Relaxed point defects in TlAlAs2S5 (P1)

Each is one defect in a periodic cell, named by the atoms that it adds and removes. Nearby atoms may have rearranged, and its site needn't be the most stable one. Unless it was free, the lattice is the bulk crystal's, which may come from another functional.

Ge in place of one As atom (Al6As11GeS30Tl6, charge -1), loosely relaxed in r2SCAN:
54
Lattice="6.7574 7.4492 -5.6554 9.9612 -1.2725 6.0053 8.2569 -5.6172 -6.3395" pbc="T T T"
As 12.013 2.449 -8.807
S 15.579 2.193 -8.323
S 12.694 4.051 -7.406
S 16.395 -0.962 -6.48
S 10.583 -0.826 -6.51
S 9.801 5.726 -6.119
Tl 8.416 -5.303 -5.804
Tl 13.64 0.969 -5.847
Tl 19.271 1.036 -5.809
Tl 7.788 0.981 -5.674
S 11.097 -4.074 -5.196
S 16.205 2.368 -4.827
S 10.367 2.467 -4.818
As 10.678 -1.965 -4.526
As 16.436 -2.016 -4.481
As 15.721 4.539 -4.194
S 14.213 -2.088 -4.125
S 20.055 -2.144 -4.129
S 8.438 -1.948 -4.119
As 9.884 4.648 -4.137
S 13.492 4.493 -3.785
S 7.656 4.575 -3.779
Ge 11.144 -5.306 -3.157
As 4.534 1.511 -2.85
As 16.179 1.279 -2.812
As 10.36 1.375 -2.819
S 14.755 -5.329 -2.626
S 19.768 1.104 -2.294
S 13.984 1.212 -2.283
S 8.164 1.308 -2.266
Al 19.837 -3.362 -2.235
Al 13.939 -3.262 -2.201
Al 8.15 -3.185 -2.249
Al 19.061 3.187 -1.861
Al 13.241 3.293 -1.887
Al 7.423 3.386 -1.878
S 11.824 -3.655 -1.667
S 17.658 -3.705 -1.721
S 16.876 2.856 -1.381
S 11.064 2.951 -1.375
S 5.239 3.057 -1.38
S 14.739 -1.979 -0.501
S 8.873 -1.879 -0.524
S 13.96 4.572 -0.165
Tl 11.852 -0.124 0.318
Tl 5.85 0.199 0.525
S 15.23 -5.201 0.82
S 14.506 1.353 1.157
S 8.665 1.451 1.167
As 14.805 -3.034 1.484
As 14.018 3.515 1.82
S 12.579 -3.074 1.895
As 8.69 0.348 3.18
S 12.3 0.17 3.661

Ge in place of one As atom (Al6As11GeS30Tl6, charge +1), loosely relaxed in r2SCAN:
54
Lattice="6.7574 7.4492 -5.6554 9.9612 -1.2725 6.0053 8.2569 -5.6172 -6.3395" pbc="T T T"
As 12.161 2.436 -8.803
S 15.618 2.284 -8.291
S 12.764 3.944 -7.258
S 10.507 -0.784 -6.554
S 16.515 -0.964 -6.349
S 9.921 5.598 -6.181
Tl 7.138 6.955 -5.708
Tl 13.508 0.979 -5.605
Tl 19.367 1.08 -5.54
Tl 7.53 1.36 -5.486
Ge 9.529 -2.396 -5.443
S 10.867 -4.16 -5.306
S 10.371 2.407 -4.783
S 16.175 2.449 -4.817
As 16.417 -1.986 -4.353
S 20.085 -2.103 -4.312
S 14.192 -2.145 -4.186
As 10.017 4.582 -4.149
As 15.683 4.583 -4.096
S 8.39 -1.597 -3.803
S 13.451 4.498 -3.794
S 7.79 4.586 -3.714
As 11.025 -5.047 -3.172
As 16.189 1.277 -2.864
As 4.645 1.618 -2.834
As 10.347 1.332 -2.747
S 14.706 -5.278 -2.434
Al 19.936 -3.236 -2.41
S 19.915 1.003 -2.313
S 14.001 1.197 -2.312
Al 13.909 -3.183 -2.204
Al 8.16 -3.113 -2.111
S 8.159 1.334 -2.12
Al 19.146 3.062 -1.915
Al 13.223 3.273 -1.913
S 11.702 -3.409 -1.817
Al 7.49 3.45 -1.776
S 17.893 -3.706 -1.444
S 16.97 2.754 -1.352
S 11.07 2.924 -1.352
S 5.273 3.217 -1.395
S 14.728 -1.952 -0.487
S 8.906 -1.796 -0.421
S 14.017 4.593 -0.259
Tl 11.903 -0.077 0.331
Tl 6.242 0.036 0.353
S 15.407 -5.141 0.88
S 14.576 1.416 1.139
As 14.787 -3.01 1.516
S 8.835 1.407 1.525
As 14.075 3.581 1.743
S 12.555 -3.202 1.826
As 8.638 0.284 3.48
S 12.386 0.264 3.62

Ge in place of one As atom (Al6As11GeS30Tl6, atomic moments summing to 0.6 μB), loosely relaxed in r2SCAN:
54
Lattice="6.7574 7.4492 -5.6554 9.9612 -1.2725 6.0053 8.2569 -5.6172 -6.3395" pbc="T T T"
As 12.049 2.43 -8.812
S 15.656 2.236 -8.277
S 12.736 3.967 -7.33
S 16.409 -0.925 -6.471
S 10.58 -0.821 -6.547
S 9.819 5.688 -6.198
Tl 8.519 -5.58 -6.05
Tl 7.833 0.89 -5.874
Tl 13.538 0.919 -5.71
Tl 19.326 0.937 -5.591
S 11.181 -4.198 -5.157
S 10.334 2.462 -4.854
S 16.153 2.373 -4.805
Ge 10.548 -2.044 -4.654
As 16.455 -1.986 -4.48
S 20.031 -2.2 -4.189
As 9.924 4.635 -4.198
S 14.228 -1.998 -4.105
As 15.697 4.536 -4.134
S 8.403 -1.872 -4.028
S 13.47 4.52 -3.771
S 7.71 4.625 -3.764
As 11.116 -5.175 -3.091
As 16.13 1.267 -2.798
As 10.34 1.376 -2.837
As 4.583 1.532 -2.832
S 14.698 -5.297 -2.592
Al 19.837 -3.377 -2.266
S 19.795 1.059 -2.302
S 13.937 1.222 -2.27
S 8.146 1.326 -2.296
Al 13.965 -3.207 -2.219
Al 8.156 -3.142 -2.185
Al 19.034 3.14 -1.905
Al 13.206 3.313 -1.886
Al 7.448 3.418 -1.874
S 17.673 -3.709 -1.688
S 11.772 -3.504 -1.746
S 16.87 2.812 -1.357
S 11.027 2.96 -1.405
S 5.266 3.09 -1.377
S 14.705 -1.957 -0.471
S 8.887 -1.856 -0.47
S 13.938 4.589 -0.162
Tl 6.089 -0.028 0.2
Tl 11.835 0.053 0.394
S 15.278 -5.173 0.858
S 14.543 1.368 1.172
S 8.644 1.464 1.199
As 14.737 -3.026 1.517
S 12.506 -3.127 1.841
As 14.008 3.511 1.817
As 8.634 0.373 3.216
S 12.343 0.15 3.717
